Relaxed crystal structures

Ca5CdPb3 (P-62m), no spin, relaxed in r2SCAN:
{"group": "P-62m", "cell": {"a": 9.53, "c": 6.922}, "sites": [["Ca", "3f", 0.2807, 0, 0], ["Ca", "3g", 0.7123, 0, 0.5], ["Ca", "4h", "1/3", "2/3", 0.249], ["Cd", "2e", 0, 0, 0.2599], ["Pb", "3f", 0.6206, 0, 0], ["Pb", "3g", 0.3746, 0, 0.5]]}

Ba5CdPb3 (P63/mcm), relaxed in r2SCAN:
{"group": "P6_3/mcm", "cell": {"a": 10.576, "c": 7.705}, "sites": [["Ba", "4d", "1/3", "2/3", 0], ["Ba", "6g", 0.2867, 0, 0.25], ["Pb", "6g", 0.6244, 0, 0.25], ["Cd", "2b", 0, 0, 0]]}

Ca3CdPb2 (P-3m1), relaxed in r2SCAN:
{"group": "P-3m1", "cell": {"a": 5.451, "c": 6.739}, "sites": [["Cd", "1a", 0, 0, 0], ["Pb", "2d", "1/3", "2/3", 0.3075], ["Ca", "1b", 0, 0, 0.5], ["Ca", "2d", "1/3", "2/3", 0.8195]]}

Sr3CdPb2 (P-3m1), relaxed in r2SCAN:
{"group": "P-3m1", "cell": {"a": 5.746, "c": 7.077}, "sites": [["Cd", "1a", 0, 0, 0], ["Pb", "2d", "1/3", "2/3", 0.307], ["Sr", "1b", 0, 0, 0.5], ["Sr", "2d", "1/3", "2/3", 0.8196]]}

Ca3CdPb2 (Cmmm), no spin, relaxed in r2SCAN:
{"group": "Cmmm", "cell": {"a": 16.818, "b": 5.529, "c": 3.748}, "sites": [["Cd", "2a", 0, 0, 0], ["Pb", "4g", 0.3405, 0, 0], ["Ca", "2c", 0.5, 0, 0.5], ["Ca", "4h", 0.1685, 0, 0.5]]}

SrCa2CdPb2 (P-3m1), relaxed in r2SCAN:
{"group": "P-3m1", "cell": {"a": 5.523, "c": 6.928}, "sites": [["Cd", "1a", 0, 0, 0], ["Pb", "2d", "1/3", "2/3", 0.2996], ["Sr", "1b", 0, 0, 0.5], ["Ca", "2d", "1/3", "2/3", 0.8261]]}
